Relaxed structures: Fddd Sc2Se3(001) on Cc Cu2GeS3(010)

1 cell of Sc2Se3(001) on 1 of Cu2GeS3(010), with [1-10] along [100]; the film is strained by −3.2% and −3.7% in the plane and +1.8% along its normal. The learned potential PET-MAD placed the film on the substrate, for up to three pairs of terminations. DFT then relaxed up to 6 Å on each side of the interface, with the rest of the substrate held and the rest of the film rigid, and the same atoms of each slab alone.

The interface (16 Cu, 8 Ge, 24 S, 16 Sc and 24 Se atoms), relaxed in r2SCAN+rVV10:
88
Lattice="6.4006 0 0 2.0957 6.0674 0 0 0 57.6" pbc="T T F"
S 4.347 5.29 6.737
S 6.481 2.336 6.83
Ge 4.618 3.259 7.417
Cu 0.426 0.239 7.524
Cu 5.266 6.007 8.728
S 3.253 2.242 8.785
Cu 1.083 2.986 8.808
S 7.461 5.287 8.878
S 6.411 2.219 10.703
Cu 4.253 3.042 10.687
S 4.297 5.325 10.687
Ge 2.177 5.94 10.657
S 3.251 2.277 12.575
Ge 1.139 2.917 12.609
S 7.448 5.258 12.554
Cu 5.296 6.067 12.583
S 6.424 2.263 14.395
Cu 4.281 3.032 14.448
Cu 2.129 6.066 14.403
S 4.271 5.297 14.456
Ge 5.387 5.951 16.242
S 3.2 2.224 16.297
Cu 1.048 3.033 16.268
S 7.499 5.311 16.276
S 4.248 5.258 18.139
S 6.451 2.277 18.161
Ge 4.34 2.917 18.194
Cu 2.096 6.067 18.168
S 3.224 2.263 19.98
Cu 1.081 3.032 20.034
S 7.472 5.297 20.041
Cu 5.329 6.066 19.988
Ge 2.187 5.951 21.828
S 6.4 2.224 21.882
Cu 4.249 3.033 21.854
S 4.299 5.311 21.861
Cu 3.213 0.017 23.748
S 3.246 2.295 23.746
S 7.452 5.252 23.733
Ge 1.136 2.914 23.759
S 6.33 2.216 25.471
Cu 4.232 3.094 25.64
Cu 2.182 6.017 25.601
S 4.337 5.34 25.665
Cu 1.132 3.053 27.123
Ge 3.319 0.059 27.44
S 3.254 2.308 27.522
S 7.519 5.316 27.484
Se 6.469 2.319 29.446
Sc 2.193 3.825 29.451
Se 4.359 5.37 29.47
Sc 1.191 0.905 31.379
Se 3.354 2.37 31.384
Sc 5.514 3.838 31.378
Se 7.589 5.396 31.382
Se 6.518 2.356 33.332
Sc 2.292 3.891 33.336
Se 4.429 5.437 33.27
Sc 1.242 0.846 35.265
Se 3.391 2.386 35.298
Se 7.59 5.368 35.297
Sc 4.443 0.843 37.22
Se 6.565 2.362 37.226
Sc 2.29 3.88 37.232
Se 4.415 5.395 37.224
Sc 1.243 0.846 39.184
Se 3.397 2.377 39.156
Se 7.582 5.38 39.153
Sc 4.442 0.844 41.121
Se 6.599 2.376 41.153
Se 4.38 5.381 41.152
Sc 1.241 0.843 43.089
Se 3.365 2.361 43.082
Sc 5.489 3.879 43.073
Se 7.614 5.394 43.081
Sc 4.442 0.844 45.042
Se 6.592 2.387 45.008
Se 4.388 5.369 45.011
Sc 5.489 3.878 46.906
Se 3.348 2.344 47.001
Se 7.633 5.41 47.002
Se 6.613 2.309 48.833
Se 4.362 5.453 48.831
Sc 4.441 0.848 48.986
Sc 2.286 3.88 48.995
Sc 5.486 3.883 50.523
Se 3.436 2.415 50.903
Se 7.54 5.337 50.906

The strained slab of Fddd Sc2Se3(001) alone (16 Sc and 24 Se atoms), relaxed in r2SCAN+rVV10:
40
Lattice="6.4006 0 0 2.0957 6.0674 0 0 0 34.56" pbc="T T F"
Se 6.636 2.417 6.519
Se 4.339 5.337 6.518
Sc 2.287 3.878 6.871
Sc 1.239 0.845 8.441
Sc 5.487 3.878 8.433
Se 3.405 2.318 8.576
Se 7.571 5.437 8.578
Se 6.542 2.335 10.418
Se 4.434 5.42 10.418
Sc 2.288 3.877 10.518
Sc 1.24 0.845 12.39
Se 3.39 2.386 12.423
Se 7.588 5.367 12.422
Sc 4.441 0.843 14.345
Se 4.413 5.394 14.349
Se 6.564 2.361 14.351
Sc 2.289 3.879 14.357
Sc 1.241 0.846 16.31
Se 3.396 2.376 16.281
Se 7.581 5.379 16.279
Sc 4.44 0.843 18.247
Se 6.597 2.375 18.278
Se 4.379 5.38 18.278
Sc 1.24 0.842 20.214
Se 3.363 2.361 20.207
Sc 5.487 3.878 20.198
Se 7.612 5.393 20.206
Se 6.59 2.386 22.133
Se 4.386 5.369 22.136
Sc 4.44 0.843 22.167
Sc 5.487 3.878 24.032
Se 3.346 2.343 24.126
Se 7.632 5.41 24.127
Se 6.611 2.308 25.958
Se 4.36 5.452 25.956
Sc 4.44 0.847 26.112
Sc 2.285 3.879 26.121
Sc 5.484 3.882 27.648
Se 3.435 2.414 28.028
Se 7.538 5.336 28.031
